Relaxed structures from a DFT study of an O vacancy near the interface of amorphous Al2O3 on amorphous InGaZn4O7

They can include metastable forms and reference structures, such as a clean host or a free molecule. Learned potentials proposed many of the starting structures, and made any amorphous part.

A periodic cell (Al52Ga11In11O154Zn44, charge +1, net moment 1 μB), relaxed in r2SCAN:
272
Lattice="11 0 0 0 11 0 0 0 25.5228" pbc="T T T"
Al 3.637 1.345 0.037
Zn 3.572 4.41 0.04
Zn 0.563 1.337 0.144
O 5.567 3.957 0.137
Al 10.67 4.584 0.32
O 8.537 7.634 0.255
Zn 2.268 6.972 0.384
Zn 10.528 7.9 0.43
Zn 5.136 8.631 0.423
Ga 6.669 0.46 0.526
In 7.387 5.686 0.503
O 7.013 9.678 0.64
O 3.253 8.844 0.771
Zn 8.627 2.357 1.373
O 3.002 5.597 1.452
O 6.05 7.119 1.47
O 3.978 1.885 1.69
O 10.434 1.619 1.769
O 7.75 4.062 1.982
O 6.875 1.408 2.115
O 10.833 4.493 2.111
O 0.929 7.655 2.064
In 7.785 8.333 2.194
In 5.682 3.196 2.286
Zn 4.464 6.482 2.442
Zn 1.319 5.738 2.575
Zn 2.437 8.935 2.595
Zn 10.78 10.984 2.734
O 9.528 9.523 2.825
Ga 3.072 0.971 3.051
Zn 0.376 2.809 3.115
O 8.994 6.773 3.072
O 1.695 10.68 3.057
O 4.942 4.853 3.354
Zn 10.54 7.888 3.506
In 8.952 4.775 3.613
O 3.779 7.887 3.64
Zn 6.303 0.508 3.739
O 6.953 9.503 3.691
O 4.416 10.884 3.706
O 2.174 2.454 3.78
O 1.95 5.469 4.431
O 5.204 2.383 4.492
Zn 5.187 8.997 4.456
Ga 8.709 10.139 4.482
O 10.225 3.332 4.668
In 3.46 3.872 4.681
O 10.328 0.242 4.753
Zn 5.951 5.73 4.891
O 0.846 8.335 4.91
O 7.496 4.605 5.05
Zn 2.56 7.284 5.071
O 7.656 0.506 5.233
Zn 1.039 10.347 5.199
Zn 4.367 0.708 5.574
O 9.105 8.692 5.58
O 6.264 7.427 5.689
In 0.4 4.804 5.773
Zn 9.472 1.666 5.862
O 2.519 0.344 6.076
O 4.701 4.718 6.097
In 6.452 3.184 6.173
O 4.948 9.835 6.227
Ga 7.757 7.958 6.581
O 1.927 3.626 6.664
O 3.172 7.771 6.841
In 10.77 8.07 6.768
Zn 6.63 10.828 6.811
Zn 1.545 1.715 6.884
O 5.497 1.435 7.13
O 8.222 2.412 7.169
Zn 5.107 8.142 7.262
Zn 2.918 9.742 7.316
O 0.578 6.222 7.431
O 0.857 9.68 7.413
O 10.78 1.593 7.567
O 8.967 7.239 7.833
O 7.185 9.281 7.828
Zn 4.687 5.116 7.968
O 6.245 4.024 8.243
Zn 2.342 6.786 8.248
Zn 9.707 2.957 8.486
Ga 2.002 3.822 8.537
Zn 4.259 1.169 8.583
O 5.573 6.791 8.573
Zn 0.141 10.99 8.643
Zn 6.998 2.318 8.76
O 2.623 2.13 8.941
Zn 10.241 5.811 8.935
Zn 7.206 5.596 8.998
O 3.925 10.276 8.955
O 3.133 5.133 9.141
O 8.801 4.558 9.321
O 0.408 4.06 9.394
In 8.387 8.628 9.48
O 9.622 10.273 9.691
O 2.328 7.71 9.882
O 5.72 1.421 10.006
O 8.577 2.108 10.065
O 1.204 0.034 10.319
O 10.392 7.204 10.3
Zn 5.483 7.334 10.424
O 7.486 7.06 10.492
Zn 5.457 10.5 10.572
In 2.794 9.595 10.656
Ga 8.598 0.441 10.785
In 2.224 1.741 11.03
Ga 8.451 3.729 11.094
Ga 1.036 7.285 11.096
O 7.31 10.156 11.091
Zn 3.44 5.173 11.206
O 6.63 4.004 11.306
Zn 0.429 4.401 11.35
O 4.714 8.851 11.328
Ga 5.445 2.589 11.399
Zn 10.815 10.089 11.47
O 3.736 3.254 11.573
O 3.656 0.311 11.733
O 9.637 4.954 11.848
Zn 8.971 6.916 11.801
O 4.921 6.162 11.959
O 0.71 2.66 12.141
O 1.681 5.791 12.057
O 1.185 8.854 12.054
O 9.669 0.429 12.26
O 9.398 8.662 12.633
Zn 6.468 5.353 12.774
O 8.44 2.697 12.864
Zn 4.718 7.818 13.044
Zn 7.779 9.618 13.001
O 5.69 1.62 13.083
Ga 10.162 2.022 13.149
Al 4.17 0.545 13.395
O 8.012 6.239 13.617
Zn 10.996 8.593 13.704
Zn 9.67 5.269 13.812
O 2.979 7.542 13.885
Zn 4.278 3.312 14.007
Al 1.975 6.082 14.035
Ga 7.109 2.456 14.107
Zn 1.548 2.696 14.15
O 6.351 8.336 14.086
O 3.183 1.687 14.166
O 2.681 4.436 14.223
O 0.191 6.676 14.219
O 6.156 4.09 14.304
O 4.226 10 14.322
O 0.211 1.226 14.381
O 10.505 3.7 14.4
O 7.2 10.657 14.555
O 1.226 9.629 14.835
Al 2.847 8.937 14.943
Al 7.573 7.326 14.975
Al 5.79 9.767 15.239
Al 0.348 -0.001 15.549
O 7.793 1.899 15.74
O 9.064 7.809 15.837
O 9.691 10.412 15.93
Al 8.114 0.189 15.951
Al 5.874 4.783 16.04
O 4.318 5.692 15.986
O 1.787 6.014 15.981
O 4.56 3.236 16.113
Al 10.741 3.761 16.124
Al 2.937 4.434 16.133
Al 0.148 6.724 16.053
O 6.787 6.384 16.208
O 1.476 3.24 16.252
O 5.327 0.164 16.532
O 10.086 5.405 16.576
O 3.185 8.428 16.585
O 6.414 8.918 16.676
O 7.378 4.152 16.96
Al 9.719 8.972 16.972
O 0.874 0.53 17.059
Al 4.819 1.788 17.083
O 0.322 8.203 17.068
O 9.827 2.848 17.25
Al 3.494 6.492 17.395
Al 1.597 1.987 17.534
Al 7.937 2.519 17.523
Al 8.535 5.355 17.537
O 7.732 0.055 17.708
Al 6.412 7.462 17.776
Al 1.916 8.659 17.826
O 3.271 1.522 17.918
O 3.049 4.725 17.914
Al 6.083 10.26 17.965
O 6.14 2.338 18.184
O 5.014 6.553 18.411
O 7.771 6.599 18.547
O 2.408 7.198 18.616
O 9.456 9.442 18.666
O 2.211 10.043 18.836
O 1.073 2.936 18.924
O 5.963 8.823 19.046
O 8.752 1.914 19.118
Al 10.174 3.068 19.113
O 9.164 4.579 19.09
Al 8.93 0.152 19.248
Al 3.326 0.347 19.247
O 5.086 0.129 19.323
Al 2.494 4.184 19.471
Al 5.726 3.091 19.708
O 6.441 4.687 20.041
O 3.921 3.092 20.074
O 1.121 5.291 20.065
Al 8.171 5.629 20.142
Al 5.182 5.931 20.057
O 0.713 8.412 20.138
Al 9.986 8.519 20.066
O 10.67 0.251 20.262
Al 2.006 6.963 20.324
Al 1.182 10.142 20.42
O 9.308 7.011 20.46
Al 5.024 8.649 20.545
O 3.559 5.577 20.616
O 7.752 10.79 20.566
O 2.448 0.427 20.791
Al 6.101 0.336 20.866
O 10.514 3.018 20.956
O 3.295 8.344 20.962
O 5.883 2.059 21.135
O 5.855 7.166 21.158
Al 0.564 4.35 21.417
Al 10.742 1.414 21.681
O 9.524 9.185 21.666
O 5.301 9.967 21.665
Al 4.217 2.61 21.816
O 2.184 3.745 22.03
O 8.38 5.527 22.004
O 1.825 6.645 22.133
Al 9.033 7.277 22.195
Al 8.389 10.455 22.251
O 0.957 10.057 22.359
O 9.242 1.089 22.548
Al 3.28 5.338 22.485
Al 2.353 0.306 22.585
Al 2.964 8.072 22.739
O 3.96 1.139 22.78
O 4.687 4.065 22.765
O 1.071 1.603 22.95
O 6.833 0.308 22.997
O 10.794 4.813 22.955
Al 5.962 7.233 23.042
O 7.642 7.906 23.03
O 4.205 6.834 23.128
Al 8.972 4.545 23.301
O 10.436 7.484 23.288
O 7.55 3.35 23.364
Al 10.614 9.302 23.377
Al 5.077 10.549 23.397
O 3.265 9.838 23.489
Al 7.899 1.637 23.553
Al 0.828 6.354 23.662
Al 1.666 3.266 23.77
Al 6.018 4.178 23.911
O 8.949 9.905 23.934
O 2.289 5.089 24.075
O 6.495 5.848 24.097
O 5.77 8.848 24.117
O 1.95 7.856 24.235
Al 7.707 8.828 24.604
O 3.051 2.746 24.759
Al 2.137 9.562 25.013
O 5.07 0.399 25.097
O 0.408 3.175 25.085
O 9.062 4.714 25.083
O 0.307 9.536 25.085
O 8.013 1.459 25.28
O 0.349 6.147 25.43
O 2.19 0.318 25.511

A periodic cell (Al52Ga11In11O154Zn44), relaxed in r2SCAN:
272
Lattice="11 0 0 0 11 0 0 0 25.5228" pbc="T T T"
Al 3.635 1.346 0.044
Zn 3.577 4.405 0.048
Zn 0.551 1.321 0.141
O 5.571 3.947 0.146
O 8.537 7.634 0.239
Al 10.685 4.569 0.32
Zn 2.243 6.979 0.404
Zn 5.131 8.617 0.427
Ga 6.667 0.462 0.533
In 7.409 5.675 0.541
Zn 10.522 7.892 0.457
O 7.013 9.679 0.636
O 3.25 8.849 0.771
Zn 8.627 2.355 1.405
O 3.011 5.6 1.439
O 6.043 7.115 1.464
O 10.425 1.573 1.739
O 3.957 1.891 1.697
O 7.755 4.055 2.015
O 6.864 1.402 2.123
O 10.881 4.458 2.093
O 0.926 7.639 2.056
In 7.779 8.326 2.189
In 5.684 3.196 2.321
Zn 4.459 6.48 2.451
Zn 1.329 5.711 2.588
Zn 2.426 8.922 2.604
Zn 10.772 10.961 2.748
O 9.53 9.482 2.822
O 8.971 6.735 2.997
O 1.695 10.673 3.03
Ga 3.063 0.965 3.062
Zn 0.351 2.77 3.116
O 4.928 4.855 3.367
Zn 10.521 7.823 3.517
O 3.783 7.894 3.64
Zn 6.304 0.497 3.749
In 8.966 4.766 3.689
O 6.953 9.493 3.691
O 4.417 10.883 3.705
O 2.151 2.42 3.83
O 1.999 5.481 4.415
O 5.189 2.385 4.494
Zn 5.184 9.001 4.464
Ga 8.715 10.102 4.486
O 10.12 3.158 4.58
In 3.426 3.885 4.701
O 10.329 0.177 4.758
Zn 5.917 5.737 4.909
O 0.849 8.311 4.895
O 7.454 4.615 5.072
Zn 2.574 7.269 5.085
O 7.664 0.485 5.229
Zn 1.028 10.293 5.214
Zn 4.35 0.716 5.572
O 9.097 8.646 5.578
In 0.27 4.943 5.702
O 6.24 7.439 5.698
Zn 9.412 1.676 5.793
O 2.491 0.357 6.062
O 4.68 4.709 6.125
In 6.426 3.195 6.188
O 4.943 9.856 6.229
Zn 1.414 1.798 6.582
O 1.84 3.681 6.616
Ga 7.74 7.949 6.59
In 10.771 8.022 6.758
Zn 6.627 10.848 6.815
O 3.173 7.794 6.852
O 5.476 1.444 7.128
O 8.188 2.386 7.177
Zn 5.096 8.166 7.274
Zn 2.897 9.764 7.317
O 0.843 9.659 7.401
O 10.773 1.598 7.516
O 0.611 6.266 7.546
O 7.186 9.298 7.827
O 8.918 7.216 7.859
Zn 4.68 5.117 7.999
O 6.252 4.048 8.262
Zn 2.358 6.812 8.28
Zn 9.7 2.959 8.443
Ga 1.966 3.813 8.484
Zn 0.168 0.023 8.598
Zn 4.23 1.185 8.567
O 5.571 6.806 8.577
Zn 6.99 2.329 8.768
Zn 7.243 5.641 8.947
O 2.673 2.194 8.999
Zn 10.269 5.8 8.954
O 3.935 10.284 8.952
O 3.108 5.117 9.141
O 8.807 4.566 9.315
O 0.399 4.015 9.408
In 8.394 8.645 9.472
O 9.645 10.284 9.677
O 2.406 7.699 9.944
O 5.714 1.428 10.007
O 8.586 2.116 10.061
O 1.223 0.049 10.29
O 10.415 7.205 10.323
Zn 5.492 7.348 10.425
O 7.495 7.081 10.499
Zn 5.477 10.509 10.544
In 2.812 9.616 10.662
Ga 8.623 0.452 10.775
In 2.231 1.767 11.023
Ga 8.46 3.741 11.072
Ga 1.062 7.292 11.108
O 7.329 10.173 11.085
Zn 3.445 5.178 11.175
O 6.643 3.998 11.32
Zn 0.439 4.402 11.343
O 4.743 8.879 11.338
Ga 5.458 2.586 11.405
Zn 10.839 10.103 11.433
O 3.768 3.275 11.662
O 3.639 0.331 11.751
O 9.645 4.953 11.848
Zn 8.985 6.925 11.794
O 4.922 6.17 11.954
O 1.687 5.789 12.072
O 1.191 8.873 12.058
O 9.7 0.436 12.248
O 0.731 2.669 12.166
O 9.394 8.664 12.648
Zn 6.473 5.359 12.763
O 8.449 2.696 12.87
Zn 4.717 7.824 13.036
Zn 7.774 9.621 12.992
O 5.702 1.608 13.088
Ga 10.17 2.028 13.149
Al 4.171 0.555 13.406
O 8.015 6.239 13.62
Zn 10.998 8.608 13.696
Zn 9.675 5.275 13.805
Zn 4.268 3.335 13.947
O 2.981 7.547 13.888
Al 1.978 6.085 14.032
Ga 7.113 2.461 14.105
O 6.348 8.335 14.088
O 3.201 1.691 14.209
Zn 1.56 2.69 14.155
O 2.677 4.441 14.238
O 0.197 6.688 14.229
O 6.154 4.093 14.298
O 4.226 10.003 14.325
O 0.204 1.238 14.4
O 10.51 3.714 14.406
O 7.206 10.649 14.561
O 1.228 9.637 14.839
Al 2.848 8.942 14.943
Al 7.572 7.325 14.972
Al 5.791 9.765 15.238
Al 0.349 0.004 15.556
O 7.792 1.897 15.743
O 9.051 7.815 15.849
O 9.695 10.417 15.938
Al 8.115 0.188 15.953
Al 5.872 4.78 16.032
O 4.322 5.697 15.988
O 1.798 6.022 15.994
O 4.568 3.246 16.114
Al 10.749 3.769 16.126
Al 2.952 4.427 16.133
Al 0.16 6.727 16.058
O 6.79 6.382 16.21
O 1.481 3.243 16.259
O 5.33 0.167 16.533
O 10.093 5.413 16.586
O 3.183 8.435 16.586
O 6.395 8.914 16.68
O 7.382 4.154 16.955
Al 9.718 8.973 16.974
O 0.877 0.532 17.067
Al 4.821 1.793 17.074
O 0.322 8.208 17.071
O 9.832 2.855 17.249
Al 3.486 6.49 17.391
Al 1.602 1.989 17.537
Al 7.941 2.525 17.518
Al 8.534 5.362 17.533
O 7.733 0.042 17.709
Al 6.407 7.46 17.776
Al 1.917 8.662 17.827
O 3.277 1.522 17.918
O 3.054 4.721 17.918
Al 6.08 10.258 17.967
O 6.146 2.336 18.18
O 5.008 6.557 18.413
O 7.766 6.599 18.55
O 2.405 7.198 18.615
O 9.461 9.441 18.671
O 2.214 10.043 18.838
O 1.077 2.934 18.928
O 8.756 1.91 19.109
Al 10.177 3.069 19.112
O 9.16 4.578 19.089
O 5.969 8.822 19.052
Al 8.931 0.149 19.248
Al 3.33 0.348 19.25
O 5.089 0.128 19.328
Al 2.5 4.185 19.479
Al 5.729 3.087 19.704
O 6.44 4.684 20.035
O 3.927 3.086 20.077
O 1.121 5.292 20.063
Al 8.17 5.628 20.143
Al 5.182 5.928 20.055
O 0.717 8.412 20.14
Al 9.99 8.517 20.069
O 10.673 0.252 20.263
Al 2.008 6.962 20.325
Al 1.184 10.142 20.425
O 9.312 7.008 20.458
Al 5.032 8.643 20.55
O 3.561 5.57 20.614
O 7.756 10.793 20.567
O 2.453 0.421 20.794
Al 6.105 0.333 20.875
O 10.513 3.018 20.953
O 3.303 8.337 20.962
O 5.894 2.059 21.132
O 5.86 7.157 21.159
Al 0.563 4.352 21.417
Al 10.744 1.416 21.682
O 9.525 9.186 21.662
O 5.309 9.96 21.668
Al 4.233 2.607 21.82
O 2.184 3.746 22.022
O 8.376 5.528 22.004
O 1.83 6.642 22.131
Al 9.034 7.277 22.194
Al 8.394 10.456 22.254
O 0.958 10.055 22.361
Al 3.282 5.332 22.488
Al 2.359 0.303 22.59
O 9.245 1.092 22.552
Al 2.971 8.065 22.743
O 3.97 1.133 22.771
O 4.697 4.065 22.767
O 1.079 1.603 22.936
O 10.787 4.82 22.947
O 6.837 0.309 22.996
O 7.642 7.912 23.022
O 4.212 6.825 23.125
Al 5.969 7.223 23.051
Al 8.967 4.551 23.31
O 10.441 7.483 23.277
O 7.551 3.35 23.364
Al 10.618 9.297 23.385
Al 5.08 10.542 23.403
O 3.271 9.83 23.482
Al 7.902 1.637 23.564
Al 0.83 6.351 23.662
Al 1.675 3.259 23.767
Al 6.023 4.18 23.929
O 8.952 9.905 23.932
O 2.288 5.081 24.068
O 6.511 5.847 24.112
O 5.77 8.842 24.118
O 1.956 7.85 24.234
Al 7.708 8.826 24.605
O 3.068 2.745 24.747
Al 2.139 9.557 25.012
O 5.068 0.4 25.098
O 0.411 3.162 25.064
O 9.068 4.703 25.09
O 0.309 9.525 25.086
O 8.008 1.464 25.289
O 0.343 6.141 25.419
O 2.19 0.32 25.472

A periodic cell (Al52Ga11In11O154Zn44, charge +2), relaxed in r2SCAN:
272
Lattice="11 0 0 0 11 0 0 0 25.5228" pbc="T T T"
Zn 3.605 4.35 0.03
O 2.19 0.289 0.126
Al 3.632 1.326 0.078
O 5.562 3.882 0.114
Zn 0.593 1.37 0.179
Zn 2.436 6.86 0.177
Al 10.681 4.608 0.298
O 8.561 7.668 0.26
Zn 10.573 7.906 0.445
Zn 5.128 8.634 0.404
Ga 6.679 0.474 0.51
In 7.441 5.74 0.5
O 7.017 9.694 0.63
O 3.237 8.797 0.76
Zn 8.673 2.341 1.36
O 3.056 5.597 1.41
O 6.042 7.137 1.455
O 3.978 1.869 1.73
O 10.478 1.644 1.836
O 7.779 4.044 1.931
O 6.9 1.397 2.116
O 10.844 4.525 2.083
O 0.86 7.669 2.138
In 5.726 3.188 2.219
In 7.753 8.369 2.178
Zn 4.486 6.465 2.448
Zn 1.366 5.765 2.493
Zn 2.396 8.889 2.551
Zn 10.768 10.967 2.73
O 9.537 9.495 2.89
O 8.842 6.742 3.022
Ga 3.053 0.915 3.062
Zn 0.416 2.906 3.164
O 1.659 10.596 3.23
O 5.024 4.827 3.32
Zn 10.43 7.775 3.508
In 8.93 4.767 3.568
O 3.745 7.877 3.633
Zn 6.298 0.528 3.745
O 6.932 9.524 3.692
O 4.41 10.869 3.733
O 2.17 2.374 3.827
O 2.15 5.327 4.276
Zn 5.155 9.004 4.442
O 5.261 2.349 4.509
Ga 8.669 10.133 4.497
In 3.558 3.789 4.628
O 10.271 0.338 4.74
O 10.377 3.699 4.707
Zn 5.996 5.71 4.877
O 0.481 7.191 5.045
Zn 2.567 7.164 5.012
O 7.534 4.579 5.057
O 7.627 0.479 5.29
Zn 1.011 10.734 5.303
Zn 4.403 0.734 5.587
O 9.104 8.731 5.617
In 0.609 5.033 5.725
O 6.266 7.423 5.665
Zn 9.41 1.538 6.012
O 4.739 4.692 6.08
O 2.579 0.466 6.181
In 6.481 3.18 6.199
O 4.905 9.802 6.237
Ga 7.74 7.967 6.587
O 1.949 3.728 6.72
O 3.113 7.745 6.772
In 10.724 7.993 6.833
Zn 6.586 10.789 6.862
Zn 1.611 1.834 7.037
O 0.832 9.698 7.122
O 5.521 1.425 7.16
O 8.244 2.435 7.213
Zn 5.076 8.075 7.222
Zn 2.975 9.746 7.262
O 10.797 1.551 7.571
O 0.549 6.137 7.567
O 8.939 7.209 7.828
O 7.163 9.254 7.853
Zn 4.671 5.084 7.957
Zn 2.353 6.791 8.241
O 6.231 4.006 8.26
Zn 9.744 2.924 8.547
Zn 4.254 1.177 8.601
Ga 1.986 3.903 8.591
O 5.544 6.772 8.558
Zn 0.167 10.906 8.575
Zn 6.993 2.313 8.796
O 2.63 2.182 8.929
O 3.907 10.282 8.937
Zn 7.187 5.566 9.025
Zn 10.22 5.758 9.027
O 3.147 5.182 9.178
O 8.78 4.521 9.346
O 0.394 3.994 9.467
In 8.377 8.599 9.503
O 9.64 10.237 9.64
O 2.208 7.797 9.804
O 5.709 1.399 10.024
O 8.572 2.082 10.07
O 1.207 0.019 10.244
O 10.35 7.211 10.316
Zn 5.47 7.312 10.415
O 7.466 7.025 10.491
Zn 5.474 10.48 10.562
In 2.801 9.601 10.655
Ga 8.621 0.407 10.759
In 2.197 1.736 11.006
Ga 8.438 3.702 11.122
Ga 1.01 7.302 11.088
O 7.333 10.121 11.064
O 6.615 3.985 11.313
Zn 3.441 5.156 11.254
O 4.711 8.843 11.308
Ga 5.425 2.573 11.414
Zn 0.424 4.394 11.421
Zn 10.836 10.088 11.447
O 3.714 3.236 11.55
O 3.617 0.311 11.739
Zn 8.942 6.906 11.83
O 9.62 4.942 11.863
O 1.675 5.81 12.037
O 4.92 6.164 11.964
O 1.191 8.863 12.053
O 9.692 0.417 12.23
O 0.71 2.637 12.156
O 9.395 8.659 12.627
Zn 6.457 5.34 12.783
O 8.429 2.663 12.863
Zn 4.722 7.822 13.048
Zn 7.785 9.617 13.009
O 5.672 1.607 13.086
Ga 10.155 2.004 13.156
Al 4.148 0.54 13.399
O 8.001 6.236 13.622
Zn 10.989 8.599 13.704
Zn 9.658 5.267 13.832
O 2.978 7.543 13.876
Zn 4.275 3.3 14.042
Al 1.971 6.087 14.04
Ga 7.098 2.438 14.113
O 6.354 8.343 14.08
O 3.179 1.68 14.193
Zn 1.545 2.682 14.156
O 2.677 4.436 14.207
O 0.182 6.676 14.206
O 6.154 4.079 14.307
O 4.223 9.993 14.316
O 0.201 1.212 14.386
O 10.493 3.687 14.393
O 7.2 10.666 14.549
O 1.223 9.622 14.837
Al 2.845 8.931 14.942
Al 7.567 7.328 14.98
Al 5.79 9.774 15.237
Al 0.343 10.989 15.556
O 7.792 1.898 15.742
O 9.068 7.8 15.832
O 9.686 10.403 15.929
Al 8.114 0.188 15.953
Al 5.869 4.782 16.045
O 4.312 5.695 15.979
O 1.774 6.012 15.967
Al 0.133 6.725 16.044
O 4.56 3.241 16.121
Al 10.735 3.754 16.118
Al 2.924 4.445 16.129
O 1.472 3.241 16.245
O 6.779 6.385 16.208
O 5.327 0.164 16.527
O 10.078 5.398 16.562
O 3.186 8.421 16.582
O 6.422 8.92 16.671
O 7.375 4.152 16.963
Al 9.714 8.965 16.973
O 0.867 0.53 17.063
Al 4.817 1.788 17.084
O 0.317 8.197 17.068
O 9.825 2.845 17.25
Al 3.504 6.498 17.395
Al 1.593 1.987 17.529
Al 7.934 2.517 17.525
Al 8.536 5.351 17.536
O 7.73 0.06 17.709
Al 6.416 7.463 17.776
Al 1.913 8.653 17.82
O 3.267 1.525 17.914
O 3.047 4.732 17.907
Al 6.085 10.26 17.961
O 6.138 2.337 18.185
O 5.019 6.553 18.412
O 7.776 6.601 18.543
O 2.413 7.198 18.614
O 9.45 9.441 18.665
O 2.207 10.038 18.828
O 1.073 2.937 18.92
O 5.966 8.824 19.045
O 8.751 1.916 19.122
Al 10.174 3.067 19.111
O 9.168 4.58 19.089
Al 8.928 0.154 19.246
Al 3.32 0.342 19.234
O 5.08 0.128 19.313
Al 2.491 4.181 19.456
Al 5.726 3.102 19.703
O 6.442 4.696 20.043
O 3.92 3.106 20.074
O 1.129 5.288 20.059
Al 8.173 5.629 20.137
Al 5.184 5.94 20.062
O 0.711 8.408 20.135
Al 9.983 8.516 20.061
O 10.668 0.249 20.258
Al 2.006 6.96 20.317
Al 1.178 10.139 20.408
O 9.31 7.008 20.46
Al 5.026 8.66 20.545
O 3.564 5.589 20.625
O 7.745 10.798 20.563
Al 6.093 0.345 20.848
O 2.444 0.429 20.779
O 10.52 3.02 20.958
O 3.293 8.359 20.958
O 5.883 2.067 21.13
O 5.847 7.176 21.171
Al 0.572 4.352 21.411
Al 10.745 1.413 21.674
O 9.511 9.185 21.659
O 5.297 9.983 21.665
Al 4.222 2.62 21.812
O 2.185 3.752 22.047
O 8.368 5.535 22.005
O 1.822 6.643 22.129
Al 9.02 7.287 22.189
Al 8.386 10.467 22.242
O 0.959 10.052 22.35
O 9.245 1.095 22.54
Al 3.283 5.348 22.486
Al 2.357 0.309 22.566
Al 2.953 8.096 22.721
O 3.96 1.15 22.773
O 4.689 4.071 22.775
O 10.802 4.826 22.949
O 6.835 0.32 23.012
O 1.074 1.595 22.953
O 7.637 7.899 23.047
O 4.189 6.857 23.147
Al 5.952 7.242 23.054
Al 8.98 4.552 23.286
O 10.42 7.494 23.286
O 7.566 3.358 23.368
Al 10.611 9.311 23.372
Al 5.077 10.572 23.394
O 3.254 9.868 23.509
Al 7.911 1.643 23.551
Al 0.8 6.368 23.634
Al 1.659 3.253 23.765
Al 6.033 4.177 23.91
O 8.95 9.918 23.924
O 2.312 5.098 24.093
O 6.469 5.855 24.131
O 5.767 8.867 24.113
O 1.924 7.886 24.2
Al 7.716 8.843 24.597
O 3.007 2.703 24.786
Al 2.125 9.564 25.025
O 5.067 0.407 25.108
O 0.387 3.177 25.073
O 9.079 4.758 25.062
O 0.3 9.552 25.088
O 8.039 1.461 25.279
O 0.388 6.165 25.426
